Relaxed crystal structures

KNdGeS4 (P21), relaxed in HSEsol:
{"group": "P2_1", "cell": {"a": 6.575, "b": 6.676, "c": 8.639, "beta": 107.24}, "sites": [["K", "2a", 0.2317, 0, 0.4347], ["Nd", "2a", 0.2716, 0.0163, 0.9476], ["Ge", "2a", 0.2764, 0.4844, 0.1792], ["S", "2a", 0.0771, 0.4815, 0.3392], ["S", "2a", 0.0788, 0.4265, 0.9284], ["S", "2a", 0.4795, 0.7471, 0.7738], ["S", "2a", 0.4776, 0.7539, 0.2091]]}

KLaSiS4 (P21), relaxed in HSEsol:
{"group": "P2_1", "cell": {"a": 6.549, "b": 6.59, "c": 8.662, "beta": 107.06}, "sites": [["K", "2a", 0.2254, 0, 0.4333], ["La", "2a", 0.2683, 0.0161, 0.9481], ["Si", "2a", 0.285, 0.4908, 0.1851], ["S", "2a", 0.0898, 0.4899, 0.3373], ["S", "2a", 0.1049, 0.4586, 0.9385], ["S", "2a", 0.4892, 0.7522, 0.7689], ["S", "2a", 0.4788, 0.7532, 0.2184]]}

KYSiS4 (P21), relaxed in HSEsol:
{"group": "P2_1", "cell": {"a": 6.343, "b": 6.537, "c": 8.55, "beta": 107.41}, "sites": [["K", "2a", 0.2308, 0, 0.4349], ["Y", "2a", 0.2704, 0.0213, 0.9502], ["Si", "2a", 0.2779, 0.4845, 0.174], ["S", "2a", 0.0798, 0.4852, 0.3299], ["S", "2a", 0.0785, 0.4281, 0.9315], ["S", "2a", 0.4798, 0.7513, 0.7792], ["S", "2a", 0.4766, 0.7506, 0.2012]]}

CsYSiS4 (P212121), relaxed in HSEsol:
{"group": "P2_12_12_1", "cell": {"a": 6.327, "b": 6.619, "c": 17.576}, "sites": [["Cs", "4a", 0.0179, -0.0073, 0.4681], ["Y", "4a", 0.2914, 0.0214, 0.2277], ["Si", "4a", 0.2095, 0.483, 0.3315], ["S", "4a", 0.9463, 0.4875, 0.4035], ["S", "4a", 0.106, 0.4248, 0.2195], ["S", "4a", 0.567, 0.7514, 0.1473], ["S", "4a", 0.3957, 0.7481, 0.343]]}

KAcSiS4 (P21/m), relaxed in HSEsol:
{"group": "P2_1/m", "cell": {"a": 6.677, "b": 6.57, "c": 8.788, "beta": 106.18}, "sites": [["K", "2e", 0.2263, 0.25, 0.4362], ["Ac", "2e", 0.2652, 0.25, 0.9486], ["Si", "2e", 0.7085, 0.25, 0.8061], ["S", "2e", 0.8721, 0.25, 0.0528], ["S", "2e", 0.9074, 0.25, 0.66], ["S", "4f", 0.4947, 0.0026, 0.2336]]}

LiAcSiS4 (P31), relaxed in HSEsol:
{"group": "P3_1", "cell": {"a": 6.025, "c": 15.008}, "sites": [["Li", "3a", 0.0977, 0.4097, 0.42], ["Ac", "3a", 0.457, 0.0116, 0.3284], ["Si", "3a", 0.7271, 0.7219, 0.4956], ["S", "3a", 0.7612, 0.0895, 0.4993], ["S", "3a", 0.1007, 0.7708, 0.495], ["S", "3a", 0.5199, 0.5489, 0.3787], ["S", "3a", 0.5326, 0.4989, 0.6078]]}

CsLuSiS4 (P212121), relaxed in HSEsol:
{"group": "P2_12_12_1", "cell": {"a": 6.253, "b": 6.586, "c": 17.509}, "sites": [["Cs", "4a", 0.0136, -0.007, 0.4683], ["Lu", "4a", 0.2908, 0.0223, 0.2283], ["Si", "4a", 0.2094, 0.4823, 0.3306], ["S", "4a", 0.9422, 0.4874, 0.4025], ["S", "4a", 0.1008, 0.4189, 0.2192], ["S", "4a", 0.5632, 0.7506, 0.1486], ["S", "4a", 0.399, 0.7482, 0.3411]]}

CsLaSiS4 (P212121), relaxed in HSEsol:
{"group": "P2_12_12_1", "cell": {"a": 6.528, "b": 6.723, "c": 17.756}, "sites": [["Cs", "4a", 0.0227, -0.0059, 0.4669], ["La", "4a", 0.2894, 0.0181, 0.227], ["Si", "4a", 0.2143, 0.4879, 0.3362], ["S", "4a", 0.9587, 0.49, 0.4072], ["S", "4a", 0.128, 0.4494, 0.2219], ["S", "4a", 0.5758, 0.7543, 0.1422], ["S", "4a", 0.3927, 0.7489, 0.3505]]}

CsAcSiS4 (P212121), relaxed in HSEsol:
{"group": "P2_12_12_1", "cell": {"a": 6.66, "b": 6.733, "c": 17.976}, "sites": [["Cs", "4a", 0.0287, -0.0033, 0.4663], ["Ac", "4a", 0.2854, 0.011, 0.2268], ["Si", "4a", 0.2207, 0.494, 0.3399], ["S", "4a", 0.968, 0.4941, 0.409], ["S", "4a", 0.1452, 0.4761, 0.2248], ["S", "4a", 0.5824, 0.7531, 0.14], ["S", "4a", 0.3996, 0.7502, 0.3564]]}

FrAcSiS4 (P212121), relaxed in HSEsol:
{"group": "P2_12_12_1", "cell": {"a": 6.647, "b": 6.764, "c": 18.249}, "sites": [["Fr", "4a", 0.0196, -0.0038, 0.4663], ["Ac", "4a", 0.2858, 0.0116, 0.2274], ["Si", "4a", 0.2211, 0.4932, 0.3386], ["S", "4a", 0.9674, 0.4936, 0.4065], ["S", "4a", 0.1453, 0.474, 0.2253], ["S", "4a", 0.5815, 0.7534, 0.1415], ["S", "4a", 0.3992, 0.7493, 0.3546]]}

CsLuSiS4 (P21), relaxed in HSEsol:
{"group": "P2_1", "cell": {"a": 6.26, "b": 6.579, "c": 9.226, "beta": 108.43}, "sites": [["Cs", "2a", 0.2359, -0.005, 0.4378], ["Lu", "2a", 0.2695, 0.0216, 0.9555], ["Si", "2a", 0.2835, 0.4826, 0.1602], ["S", "2a", 0.0858, 0.4881, 0.3054], ["S", "2a", 0.071, 0.4206, 0.9371], ["S", "2a", 0.4703, 0.7501, 0.7989], ["S", "2a", 0.4846, 0.7479, 0.1821]]}

CsLuSiS4 (C2/m), relaxed in HSEsol:
{"group": "C2/m", "cell": {"a": 11.376, "b": 8.214, "c": 8.702, "beta": 107.73}, "sites": [["Cs", "4h", 0, 0.2634, 0.5], ["Lu", "4g", 0, 0.2532, 0], ["Si", "4i", 0.7334, 0, 0.1397], ["S", "4i", 0.9265, 0, 0.1549], ["S", "4i", 0.6144, 0, 0.897], ["S", "8j", 0.6965, 0.2124, 0.2504]]}
